Relaxed structures from a DFT study of interstitial H in amorphous In-Ga-Zn oxide (In:Ga:Zn = 1:4:1)

They can include metastable forms and reference structures, such as a clean host or a free molecule. Learned potentials proposed many of the starting structures, and made any amorphous part.

A periodic cell (Ga48HIn12O102Zn12, charge -1), relaxed in r2SCAN:
175
Lattice="12.9534 0 0 0 12.9534 0 0 0 12.9534" pbc="T T T"
Zn 9.377 3.172 0.013
O 12.199 5.209 0.048
Ga 8.236 7.385 0.008
O 4.71 5.391 0.132
Ga 0.267 10.087 0.321
O 1.687 8.934 0.381
O 8.833 9.128 0.549
O 9.918 6.528 0.793
O 2.658 3.436 0.934
O 5.51 0.173 1.04
Ga 2.875 5.377 1.095
Zn 10.598 8.309 1.349
O 7.325 6.46 1.397
O 1.486 0.196 1.535
Zn 7.34 10.043 1.465
In 6.997 1.565 1.595
Ga 9.699 12.503 1.624
O 9.116 1.313 1.733
O 6.014 3.418 1.71
O 10.214 3.704 1.69
Zn 5.454 6.718 1.687
In 3.451 12.219 1.726
In 12.391 4.663 1.991
Zn 2.855 8.738 1.989
O 0.383 10.754 2.037
O 3.596 6.846 2.065
O 11.375 0.152 2.164
O 12.701 2.641 2.164
O 8.244 11.615 2.318
Ga 10.895 2.04 2.449
O 1.391 5.365 2.374
In 1.809 2.114 2.475
O 3.758 10.352 2.468
In 9.232 5.424 2.598
O 6.382 8.99 2.812
Ga 0.008 12.41 2.879
O 11.222 8.805 3.049
O 3.542 0.826 3.123
O 1.57 8.156 3.342
Zn 6.141 4.413 3.37
O 11.27 5.602 3.467
O 6.681 0.939 3.616
O 8.911 7.29 3.574
In 0.091 9.477 3.724
Ga 1.853 6.434 3.798
Ga 7.149 7.667 3.827
O 8.016 4.197 3.91
O 5.864 6.32 3.94
Zn 4.953 9.909 3.893
Ga 7.682 12.335 3.931
O 0.948 0.607 4.014
Ga 4.983 1.505 4.017
O 4.748 3.306 4.201
O 11.104 2.107 4.301
O 1.689 3.171 4.317
Ga 10.036 8.488 4.401
O 12.303 11.393 4.388
Zn 0.06 2.163 4.842
O 3.227 5.678 4.815
O 6.569 11.176 4.829
O 9.177 12.752 4.909
Zn 2.574 12.884 4.946
Ga 3.192 3.846 5.046
O 9.218 10.007 4.999
Ga 11.821 6.051 5.138
O 4.075 8.477 5.108
O 3.595 11.159 5.245
Ga 4.641 6.749 5.342
O 0.707 6.255 5.351
Ga 10.14 1.275 5.584
O 7.252 8.159 5.643
O 4.369 0.878 5.673
Ga 8.039 3.852 5.722
O 11.144 7.709 5.664
O 1.05 9.69 5.707
Ga 2.883 9.593 5.998
Ga 7.527 9.953 6.04
Ga 0.127 11.292 6.065
Ga 10.012 11.406 6.074
In 5.205 11.944 6.389
O 9.192 2.543 6.475
O 11.374 4.874 6.456
O 8.493 5.448 6.524
O 1.386 12.536 6.542
O 6.621 2.973 6.566
O 10.822 0.072 6.828
O 12.691 2.101 6.774
O 3.54 3.347 6.784
O 11.546 10.573 6.826
O 5.4 6.086 6.896
Ga 5.039 2.11 6.964
Ga 1.297 6.177 7.142
O 5.917 10.073 7.06
In 7.225 6.897 7.346
O 8.672 10.848 7.303
O 6.381 0.448 7.447
In 11.656 8.693 7.533
Ga 12.28 3.699 7.591
Ga 0.698 0.783 7.725
O 1.024 4.433 7.721
O 2.986 6.458 7.714
O 2.935 9.38 7.846
In 7.9 1.806 8.024
In 10.009 5.595 7.961
O 0.162 7.299 8.085
Ga 2.404 3.309 8.292
O 4.267 11.981 8.28
O 10.127 7.659 8.416
Ga 4.494 5.441 8.47
O 4.414 1.711 8.683
O 12.761 12.482 8.737
Ga 10.964 0.172 8.755
O 7.275 8.461 8.767
Ga 6.129 9.89 8.845
O 1.504 1.862 8.939
O 9.081 0.2 8.989
O 5.975 4.25 8.996
O 11.303 4.36 9.024
Ga 3.291 10.688 9.039
Zn 3.346 7.851 9.059
Ga 8.555 11.374 9.081
Ga 5.548 0.108 9.188
O 8.253 6.135 9.178
O 8.677 3.369 9.265
O 11.472 1.838 9.464
O 3.474 4.171 9.464
O 6.78 11.482 9.545
O 12.44 9.521 9.575
O 4.76 6.698 9.843
Ga 8.827 7.989 9.751
O 6.666 1.635 9.915
Ga 4.975 2.964 9.909
Ga 7.514 4.652 9.942
Ga 0.204 7.85 9.882
O 4.698 9.657 10.037
Ga 10.313 3.156 10.134
O 9.082 9.898 10.14
O 2.026 11.46 10.081
Ga 12.93 11.237 10.159
O 1.941 8.097 10.397
O 11.004 11.917 10.396
Zn 0.285 2.041 10.545
O 12.396 6.512 10.889
O 4.755 12.85 10.884
O 1.23 3.653 11.251
Ga 2.945 12.554 11.265
Ga 7.72 1.272 11.363
O 9.495 7.387 11.409
O 9.549 1.687 11.454
O 9.958 4.391 11.522
O 6.717 5.001 11.564
Ga 5.38 6.431 11.578
Ga 10.77 0.281 11.69
O 2.093 1.153 11.728
O 4.563 2.919 11.728
Ga 5.488 9.201 11.738
Ga 0.575 5.28 11.759
O 6.748 7.793 11.776
In 10.051 10.09 11.922
Ga 10.752 6.026 12.036
O 0.263 11.446 12.025
H 7.388 12.805 11.967
O 12.202 1.313 12.08
Ga 2.722 2.88 12.114
Ga 2.461 7.854 12.121
O 4.269 7.978 12.347
O 2.058 6.083 12.501
Ga 5.438 12.139 12.467
O 7.396 2.585 12.665
O 6.261 10.512 12.727
O 3.564 11.591 12.714
O 9.972 11.995 12.847
Zn 0.584 0.273 12.865
Ga 5.852 3.862 12.859
O 11.645 9.195 12.891

A periodic cell (Ga48HIn12O102Zn12, charge -1), relaxed in HSE06:
175
Lattice="12.9534 0 0 0 12.9534 0 0 0 12.9534" pbc="T T T"
Zn 9.38 3.162 0.017
Ga 8.231 7.381 0.014
O 12.202 5.229 0.067
O 4.71 5.393 0.13
Ga 0.256 10.086 0.308
O 1.675 8.936 0.368
O 8.826 9.126 0.547
O 9.913 6.528 0.802
O 2.653 3.436 0.938
O 5.519 0.174 1.035
Ga 2.866 5.379 1.099
O 7.323 6.469 1.403
Zn 10.596 8.312 1.353
O 1.488 0.202 1.531
Zn 7.34 10.051 1.472
In 6.992 1.566 1.584
Ga 9.696 12.52 1.617
O 9.106 1.321 1.725
O 6.026 3.42 1.699
O 10.21 3.704 1.703
Zn 5.448 6.715 1.677
In 3.45 12.226 1.726
In 12.397 4.664 1.996
Zn 2.84 8.744 1.982
O 0.363 10.761 2.019
O 3.59 6.845 2.059
O 11.366 0.165 2.173
O 12.7 2.652 2.188
O 8.261 11.62 2.327
O 1.388 5.366 2.38
Ga 10.893 2.049 2.463
In 1.807 2.107 2.473
O 3.74 10.366 2.475
In 9.249 5.428 2.613
O 6.391 8.999 2.831
Ga 0.002 12.414 2.871
O 3.548 0.825 3.116
O 11.234 8.786 3.06
O 1.555 8.152 3.332
Zn 6.159 4.404 3.372
O 11.28 5.598 3.468
O 6.681 0.932 3.598
O 8.912 7.29 3.581
In 0.098 9.486 3.704
Ga 1.852 6.437 3.797
Ga 7.152 7.666 3.833
O 8.028 4.215 3.928
O 5.866 6.323 3.943
Zn 4.944 9.908 3.891
Ga 7.691 12.34 3.935
O 0.954 0.597 4.005
Ga 4.988 1.497 4.01
O 4.76 3.297 4.199
O 11.096 2.096 4.311
O 1.706 3.156 4.306
Ga 10.04 8.487 4.406
O 12.318 11.385 4.373
Zn 0.064 2.152 4.833
O 3.228 5.675 4.809
O 6.587 11.187 4.843
O 9.177 12.747 4.926
Ga 3.202 3.842 5.03
O 9.23 10.004 5.008
Zn 2.584 12.884 4.956
Ga 11.823 6.061 5.136
O 4.073 8.473 5.113
Ga 4.639 6.746 5.338
O 3.615 11.161 5.263
O 0.707 6.26 5.35
Ga 10.138 1.266 5.594
O 7.269 8.159 5.65
O 4.391 0.869 5.666
Ga 8.04 3.848 5.735
O 11.133 7.703 5.676
O 1.073 9.702 5.68
Ga 2.894 9.598 6.004
Ga 7.54 9.955 6.04
Ga 0.136 11.284 6.047
Ga 10.017 11.401 6.086
O 11.368 4.888 6.449
In 5.223 11.942 6.396
O 9.177 2.526 6.478
O 8.482 5.442 6.542
O 1.368 12.545 6.535
O 6.62 2.972 6.577
O 10.827 0.065 6.835
O 12.685 2.108 6.77
O 3.527 3.324 6.764
O 11.562 10.559 6.809
O 5.393 6.114 6.907
Ga 5.039 2.104 6.96
Ga 1.286 6.18 7.142
O 5.939 10.078 7.065
In 7.223 6.901 7.345
O 8.692 10.83 7.315
O 6.388 0.447 7.449
In 11.65 8.694 7.537
Ga 12.268 3.706 7.575
Ga 0.684 0.787 7.722
O 1.009 4.438 7.712
O 2.974 6.451 7.714
O 2.948 9.387 7.848
In 10.009 5.61 7.949
In 7.894 1.802 8.031
O 0.158 7.308 8.082
Ga 2.392 3.315 8.267
O 4.289 11.973 8.281
O 10.141 7.655 8.431
Ga 4.487 5.45 8.476
O 4.423 1.707 8.677
O 12.762 12.492 8.747
Ga 10.964 0.181 8.76
O 7.284 8.452 8.774
Ga 6.147 9.889 8.847
O 1.496 1.873 8.921
O 9.084 0.197 8.977
O 5.96 4.256 8.999
O 11.27 4.35 8.995
Ga 3.311 10.689 9.043
Zn 3.323 7.845 9.056
Ga 8.568 11.37 9.086
Ga 5.559 0.107 9.188
O 8.255 6.129 9.167
O 8.654 3.354 9.288
O 3.466 4.164 9.437
O 11.466 1.843 9.475
O 6.798 11.477 9.542
O 12.448 9.52 9.566
Ga 8.834 7.983 9.756
O 6.662 1.628 9.914
Ga 4.96 2.966 9.898
Ga 7.501 4.657 9.929
O 4.741 6.696 9.852
Ga 0.192 7.843 9.882
O 4.717 9.662 10.036
Ga 10.301 3.158 10.13
O 2.044 11.461 10.077
O 9.092 9.894 10.155
Ga 12.927 11.235 10.15
O 1.925 8.079 10.402
O 11.001 11.926 10.388
Zn 0.287 2.047 10.545
O 12.392 6.506 10.894
O 4.765 12.839 10.882
O 1.226 3.66 11.266
Ga 2.956 12.561 11.254
Ga 7.718 1.279 11.36
O 9.476 7.361 11.415
O 9.545 1.68 11.455
O 9.988 4.375 11.534
O 6.707 5 11.553
Ga 5.375 6.43 11.578
Ga 10.772 0.285 11.68
O 2.103 1.155 11.72
O 4.552 2.935 11.716
Ga 5.484 9.198 11.738
Ga 0.569 5.284 11.772
O 6.735 7.79 11.792
In 10.027 10.101 11.943
Ga 10.745 6.018 12.049
O 0.268 11.435 12.008
H 7.399 12.804 11.968
O 12.209 1.298 12.076
Ga 2.716 2.883 12.12
Ga 2.455 7.851 12.12
O 4.258 7.983 12.339
O 2.049 6.085 12.511
Ga 5.436 12.139 12.469
O 7.391 2.585 12.66
O 6.245 10.51 12.731
O 3.562 11.62 12.72
Zn 0.6 0.259 12.848
O 9.977 12.002 12.846
Ga 5.85 3.864 12.851
O 11.626 9.213 12.89

A periodic cell (Ga48In12O102Zn12), relaxed in r2SCAN:
174
Lattice="12.9534 0 0 0 12.9534 0 0 0 12.9534" pbc="T T T"
Ga 8.212 7.354 0.045
Zn 9.476 3.138 0.072
O 12.223 5.278 0.092
O 4.704 5.38 0.163
Ga 0.234 10.06 0.322
O 1.669 8.926 0.37
O 8.794 9.093 0.607
O 9.894 6.518 0.805
O 2.652 3.431 0.934
O 5.576 0.146 0.969
Ga 2.877 5.373 1.098
O 7.315 6.42 1.433
Zn 10.575 8.277 1.421
In 7.024 1.533 1.535
Zn 7.311 10.046 1.492
O 1.451 0.195 1.555
Ga 9.697 12.484 1.645
O 9.13 1.306 1.722
O 6.041 3.376 1.686
O 10.238 3.702 1.743
Zn 5.449 6.719 1.737
In 3.377 12.19 1.765
In 12.406 4.656 2.01
Zn 2.85 8.736 1.965
O 0.387 10.749 2.028
O 3.585 6.843 2.088
O 11.373 0.143 2.172
O 12.703 2.631 2.193
O 1.404 5.363 2.381
O 3.785 10.333 2.448
O 8.247 11.601 2.35
Ga 10.9 2.024 2.479
In 1.817 2.121 2.476
In 9.226 5.424 2.62
O 6.361 8.959 2.818
Ga 0.016 12.412 2.879
O 3.56 0.85 3.058
O 11.21 8.81 3.106
Zn 6.15 4.39 3.344
O 1.587 8.178 3.345
O 11.278 5.654 3.435
O 6.68 0.929 3.577
O 8.912 7.302 3.59
In 0.096 9.482 3.719
Ga 1.89 6.453 3.779
Ga 7.148 7.658 3.849
O 8.015 4.177 3.917
Zn 4.94 9.878 3.902
O 0.968 0.602 4.027
Ga 4.99 1.499 3.984
O 5.871 6.301 3.957
Ga 7.67 12.339 3.951
O 4.756 3.299 4.197
O 11.094 2.097 4.33
O 1.686 3.174 4.316
O 12.32 11.398 4.379
Ga 10.018 8.495 4.454
Zn 0.065 2.16 4.838
O 3.231 5.67 4.818
O 6.56 11.165 4.841
Ga 3.195 3.841 5.033
O 9.147 12.778 4.958
Zn 2.563 12.887 4.978
Ga 11.854 6.082 5.094
O 4.069 8.46 5.124
O 9.214 10.02 5.06
O 3.556 11.133 5.237
O 0.724 6.295 5.337
Ga 4.641 6.732 5.35
O 4.351 0.855 5.636
Ga 10.125 1.302 5.623
Ga 8.009 3.858 5.728
O 11.091 7.67 5.726
O 7.251 8.166 5.662
O 1.014 9.663 5.734
Ga 2.854 9.562 6.002
Ga 7.525 9.963 6.071
Ga 0.129 11.294 6.053
Ga 9.979 11.438 6.134
O 11.376 4.864 6.365
In 5.168 11.905 6.378
O 9.184 2.585 6.535
O 8.451 5.467 6.501
O 6.6 2.934 6.568
O 1.376 12.527 6.57
O 12.665 2.091 6.766
O 3.515 3.33 6.775
O 11.541 10.623 6.834
O 10.749 0.111 6.904
O 5.388 6.066 6.91
Ga 4.991 2.076 6.952
Ga 1.278 6.176 7.135
O 5.92 10.058 7.087
O 6.336 0.398 7.435
In 7.194 6.908 7.359
O 8.651 10.883 7.364
Ga 12.227 3.695 7.549
In 11.688 8.746 7.532
Ga 0.678 0.787 7.733
O 0.969 4.435 7.72
O 2.965 6.433 7.723
In 10.065 5.764 7.79
O 2.913 9.345 7.848
In 7.844 1.748 7.961
O 0.119 7.276 8.08
Ga 2.359 3.319 8.271
O 4.229 11.938 8.27
O 10.107 7.755 8.403
Ga 4.472 5.421 8.472
O 4.377 1.672 8.668
Ga 10.935 0.232 8.809
O 7.246 8.422 8.82
O 12.735 12.535 8.788
O 1.493 1.866 8.938
O 11.168 4.409 8.905
Ga 6.133 9.884 8.871
O 5.964 4.212 8.997
Ga 3.26 10.649 9.046
O 9.025 0.275 9.072
O 8.316 6.095 9.144
Zn 3.346 7.827 9.063
Ga 8.555 11.407 9.147
Ga 5.499 0.046 9.19
O 3.449 4.152 9.448
O 11.473 1.921 9.458
O 8.537 3.17 9.628
O 12.433 9.514 9.56
O 6.768 11.477 9.59
Ga 8.827 7.997 9.764
O 6.559 1.528 9.914
Ga 4.917 2.932 9.892
Ga 7.462 4.722 9.937
O 4.755 6.668 9.853
Ga 0.193 7.835 9.874
O 4.686 9.634 10.041
Ga 10.388 3.262 10.143
O 1.985 11.421 10.082
O 9.047 9.903 10.185
Ga 12.89 11.232 10.15
O 1.928 8.086 10.387
O 10.944 11.928 10.366
Zn 0.295 2.013 10.556
O 12.388 6.494 10.88
O 4.693 12.768 10.88
Ga 7.938 1.858 10.993
O 1.206 3.648 11.267
Ga 2.882 12.535 11.253
O 9.491 7.403 11.425
O 9.641 1.661 11.584
O 10.041 4.39 11.574
O 6.698 5.02 11.573
Ga 5.343 6.425 11.606
Ga 10.784 0.202 11.747
O 2.073 1.148 11.726
O 4.544 2.921 11.718
Ga 5.494 9.175 11.732
Ga 0.576 5.283 11.778
O 6.738 7.767 11.805
In 9.992 10.004 11.984
O 0.191 11.421 12.023
O 12.214 1.26 12.069
Ga 2.705 2.876 12.118
Ga 10.772 6.062 12.065
Ga 2.447 7.851 12.111
O 4.253 7.974 12.35
O 2.075 6.075 12.492
Ga 5.305 12.061 12.48
O 7.417 2.605 12.599
O 6.252 10.509 12.708
O 3.462 11.588 12.745
Zn 0.586 0.235 12.872
Ga 5.84 3.854 12.854
O 11.615 9.149 12.938
O 9.926 11.937 12.868

A periodic cell (Ga48HIn12O102Zn12, charge +1), relaxed in r2SCAN:
175
Lattice="12.9534 0 0 0 12.9534 0 0 0 12.9534" pbc="T T T"
O 12.199 5.2 0.026
Ga 8.225 7.344 0.004
O 11.648 9.197 0.033
O 3.687 12.09 0.044
O 4.684 5.42 0.124
O 1.748 9.032 0.344
Ga 0.258 10.095 0.365
O 8.807 9.079 0.58
O 9.913 6.508 0.768
O 2.654 3.434 0.887
Ga 2.866 5.364 1.082
O 7.331 6.375 1.392
Zn 10.573 8.252 1.399
O 1.271 0.237 1.526
Zn 7.322 9.982 1.498
In 7.206 1.804 1.626
Ga 9.662 12.443 1.616
O 5.846 3.364 1.718
O 10.22 3.699 1.707
Zn 5.467 6.73 1.724
O 9.18 1.272 1.85
In 2.854 11.888 1.91
In 12.371 4.645 1.97
Zn 2.834 8.61 1.978
O 11.354 0.075 2.134
O 12.683 2.616 2.14
O 3.596 6.789 2.103
O 0.603 10.77 2.107
Ga 10.902 1.999 2.444
In 1.801 2.105 2.403
O 1.38 5.327 2.358
O 3.777 10.204 2.437
O 8.271 11.509 2.359
In 9.203 5.415 2.582
O 6.341 8.882 2.801
Ga 12.881 12.401 2.934
O 3.507 0.712 2.964
O 11.176 8.914 3.046
O 1.514 8.113 3.321
O 6.559 0.779 3.367
Zn 6.072 4.376 3.383
O 11.26 5.652 3.41
O 8.908 7.284 3.593
Ga 1.836 6.398 3.778
In 0.073 9.443 3.775
Ga 4.912 1.402 3.888
O 7.971 4.105 3.865
Ga 7.142 7.618 3.871
Zn 4.939 9.817 3.903
Ga 7.647 12.285 3.909
O 0.955 0.552 4.035
O 5.853 6.272 3.97
O 1.664 3.128 4.243
O 11.112 2.053 4.296
O 4.745 3.197 4.279
Ga 10.022 8.51 4.406
O 12.257 11.357 4.412
Zn 0.059 2.127 4.83
O 3.22 5.643 4.783
O 6.524 11.131 4.824
Ga 3.136 3.826 4.975
O 9.081 12.768 4.958
Zn 2.533 12.854 4.983
Ga 11.824 6.063 5.084
O 9.198 9.991 5.096
O 4.033 8.447 5.153
O 3.517 11.115 5.209
O 0.706 6.234 5.336
Ga 4.61 6.717 5.361
O 4.428 0.823 5.631
Ga 10.106 1.279 5.58
O 11.186 7.735 5.623
Ga 8.033 3.822 5.697
O 7.203 8.152 5.665
O 0.991 9.665 5.761
Ga 2.828 9.563 6.037
Ga 7.502 9.94 6.069
Ga 0.081 11.299 6.096
Ga 9.975 11.436 6.112
O 11.336 4.864 6.363
In 5.11 11.869 6.359
O 9.202 2.565 6.499
O 6.643 2.841 6.549
O 8.431 5.436 6.481
O 1.377 12.505 6.577
O 3.409 3.327 6.734
O 10.851 0.093 6.804
O 12.749 2.116 6.771
Ga 4.934 2.255 6.79
O 5.391 6.025 6.89
O 11.503 10.612 6.889
Ga 1.283 6.202 7.127
O 5.92 10.081 7.113
O 8.571 10.998 7.335
O 6.707 0.123 7.406
In 7.188 6.889 7.361
H 7.419 12.396 7.357
Ga 12.23 3.709 7.528
In 11.686 8.709 7.505
Ga 0.73 0.794 7.741
O 0.954 4.482 7.74
O 2.982 6.448 7.692
In 9.998 5.647 7.855
O 2.942 9.435 7.886
In 7.9 1.86 8.086
O 0.175 7.332 8.077
Ga 2.307 3.372 8.28
O 4.313 11.983 8.288
O 10.127 7.691 8.355
O 4.697 1.645 8.521
Ga 4.496 5.438 8.478
Ga 10.986 0.215 8.739
O 7.301 8.469 8.769
O 12.79 12.531 8.795
O 1.572 1.854 8.946
O 11.255 4.409 8.934
Ga 6.179 9.904 8.899
O 9.108 0.237 8.956
O 6.003 4.238 8.974
Zn 3.332 7.862 9.023
O 8.276 6.148 9.141
Ga 3.324 10.718 9.116
Ga 5.615 0.033 9.228
Ga 8.663 11.395 9.189
O 8.634 3.371 9.334
O 11.469 1.9 9.429
O 3.513 4.097 9.4
O 12.442 9.549 9.586
Ga 8.863 7.989 9.724
O 6.859 11.479 9.65
Ga 5.009 2.919 9.844
O 4.739 6.716 9.82
Ga 7.507 4.71 9.95
Ga 0.211 7.882 9.873
O 6.692 1.534 10.004
Ga 10.325 3.22 10.074
O 4.737 9.694 10.08
O 9.135 9.879 10.159
Ga 12.908 11.254 10.192
O 2.072 11.444 10.217
O 1.949 8.107 10.379
O 10.96 11.946 10.357
Zn 0.278 2.064 10.527
O 12.408 6.549 10.889
O 4.726 12.751 10.859
O 1.252 3.696 11.185
O 10.02 4.452 11.446
O 9.509 7.419 11.4
Ga 2.941 12.623 11.355
O 9.455 1.668 11.531
O 6.673 5.098 11.527
Ga 7.613 1.477 11.576
Ga 5.348 6.483 11.566
Ga 10.679 0.276 11.674
O 2.023 1.201 11.715
O 4.595 2.913 11.679
Ga 0.581 5.298 11.748
O 6.742 7.827 11.805
Ga 5.492 9.226 11.784
O 12.099 1.359 12.02
Ga 10.791 6.079 12.004
In 10.028 10.018 11.986
Ga 2.735 2.908 12.061
Ga 2.452 7.877 12.1
O 0.207 11.461 12.069
O 4.256 7.994 12.349
O 2.039 6.12 12.516
Ga 5.485 12.198 12.477
O 7.53 2.954 12.729
Zn 0.456 0.336 12.826
O 6.164 10.535 12.842
O 9.897 11.966 12.822
O 6.809 0.423 12.917
Zn 9.53 3.306 12.911
Ga 5.841 3.944 12.858

A periodic cell (Ga48HIn12O102Zn12, charge +1), relaxed in HSE06:
175
Lattice="12.9534 0 0 0 12.9534 0 0 0 12.9534" pbc="T T T"
Ga 8.221 7.339 0.016
O 11.627 9.208 0.03
O 3.7 12.102 0.035
O 12.209 5.241 0.054
O 4.688 5.418 0.125
O 1.726 9.017 0.331
Ga 0.247 10.09 0.346
O 8.8 9.076 0.584
O 9.907 6.509 0.779
O 2.653 3.433 0.89
Ga 2.858 5.365 1.085
O 7.33 6.383 1.403
Zn 10.576 8.256 1.407
O 1.282 0.241 1.521
Zn 7.325 9.994 1.506
In 7.2 1.787 1.604
Ga 9.669 12.462 1.616
O 5.872 3.363 1.709
O 10.218 3.702 1.715
Zn 5.46 6.72 1.713
O 9.174 1.284 1.847
In 2.883 11.926 1.897
In 12.374 4.647 1.977
Zn 2.81 8.616 1.969
O 3.59 6.793 2.089
O 0.574 10.775 2.078
O 11.35 0.093 2.152
O 12.683 2.628 2.164
In 1.799 2.106 2.4
O 1.381 5.32 2.366
O 8.282 11.526 2.361
Ga 10.899 2.012 2.46
O 3.727 10.224 2.46
In 9.217 5.42 2.595
O 6.349 8.904 2.823
O 3.523 0.731 2.944
Ga 12.887 12.405 2.92
O 11.196 8.87 3.072
O 1.496 8.102 3.31
O 6.563 0.778 3.353
Zn 6.097 4.368 3.385
O 11.266 5.644 3.413
O 8.905 7.285 3.598
In 0.087 9.458 3.744
Ga 1.828 6.397 3.779
Ga 4.921 1.404 3.884
O 7.987 4.129 3.888
Ga 7.142 7.622 3.874
Zn 4.922 9.814 3.894
Ga 7.658 12.296 3.912
O 0.973 0.539 4.025
O 5.852 6.279 3.969
O 1.686 3.109 4.238
O 11.108 2.047 4.308
O 4.759 3.196 4.275
Ga 10.023 8.503 4.42
O 12.279 11.352 4.392
Zn 0.067 2.111 4.821
O 3.216 5.643 4.78
O 6.544 11.149 4.838
Ga 3.15 3.825 4.963
O 9.087 12.766 4.969
Zn 2.54 12.853 5.006
Ga 11.819 6.071 5.084
O 9.209 9.992 5.101
O 4.033 8.448 5.155
O 3.536 11.123 5.232
O 0.699 6.24 5.337
Ga 4.608 6.718 5.353
O 4.448 0.82 5.624
Ga 10.108 1.272 5.591
Ga 8.038 3.821 5.712
O 11.15 7.714 5.656
O 7.223 8.154 5.67
O 1.017 9.675 5.727
Ga 2.842 9.57 6.041
Ga 7.514 9.946 6.065
Ga 0.093 11.285 6.074
Ga 9.979 11.433 6.123
O 11.327 4.871 6.354
In 5.131 11.869 6.362
O 9.191 2.551 6.504
O 8.42 5.432 6.504
O 6.645 2.843 6.564
O 1.355 12.511 6.577
O 3.407 3.311 6.717
O 10.849 0.087 6.815
O 12.738 2.118 6.766
Ga 4.938 2.25 6.79
O 5.379 6.063 6.901
O 11.519 10.596 6.863
Ga 1.267 6.203 7.128
O 5.943 10.087 7.115
O 8.59 10.984 7.347
O 6.719 0.124 7.412
In 7.184 6.897 7.359
H 7.426 12.4 7.372
Ga 12.218 3.715 7.508
In 11.67 8.711 7.515
Ga 0.709 0.796 7.74
O 0.941 4.481 7.726
O 2.963 6.44 7.696
In 10 5.67 7.84
O 2.956 9.441 7.887
In 7.9 1.86 8.094
O 0.166 7.341 8.073
Ga 2.298 3.372 8.254
O 4.337 11.978 8.283
O 10.138 7.688 8.384
O 4.701 1.644 8.519
Ga 4.484 5.448 8.48
Ga 10.979 0.229 8.746
O 7.304 8.46 8.778
O 12.782 12.543 8.81
O 1.556 1.865 8.928
O 11.223 4.402 8.9
Ga 6.197 9.906 8.898
O 9.104 0.239 8.951
O 5.984 4.245 8.971
Zn 3.308 7.856 9.02
O 8.275 6.143 9.131
Ga 3.345 10.721 9.116
Ga 5.628 0.033 9.225
Ga 8.677 11.393 9.196
O 11.457 1.907 9.442
O 8.612 3.357 9.365
O 3.502 4.091 9.375
O 12.445 9.545 9.577
O 6.875 11.478 9.645
Ga 8.861 7.981 9.736
Ga 4.991 2.924 9.833
O 4.718 6.711 9.829
Ga 7.489 4.715 9.933
Ga 0.197 7.874 9.872
O 6.689 1.53 9.998
Ga 10.318 3.234 10.064
O 4.758 9.701 10.077
O 9.136 9.876 10.18
Ga 12.891 11.251 10.181
O 2.093 11.447 10.209
O 10.943 11.951 10.346
O 1.931 8.09 10.38
Zn 0.275 2.069 10.529
O 12.403 6.541 10.89
O 4.739 12.74 10.851
O 1.242 3.697 11.207
Ga 2.957 12.625 11.34
O 9.488 7.392 11.41
O 9.449 1.647 11.546
O 10.068 4.429 11.463
O 6.66 5.091 11.514
Ga 7.613 1.48 11.564
Ga 5.342 6.479 11.566
Ga 10.681 0.273 11.671
O 2.039 1.198 11.709
O 4.583 2.926 11.667
Ga 0.575 5.301 11.761
O 6.729 7.817 11.824
Ga 5.49 9.218 11.78
O 12.108 1.335 12.017
Ga 10.787 6.075 12.018
In 10.002 10.023 12.01
O 0.209 11.447 12.045
Ga 2.728 2.908 12.067
Ga 2.447 7.869 12.095
O 4.246 7.996 12.337
O 2.039 6.115 12.517
Ga 5.494 12.191 12.464
O 7.524 2.948 12.718
Zn 0.477 0.314 12.807
O 6.154 10.529 12.841
O 9.919 11.963 12.832
O 6.808 0.423 12.903
Zn 9.528 3.289 12.915
Ga 5.84 3.941 12.85
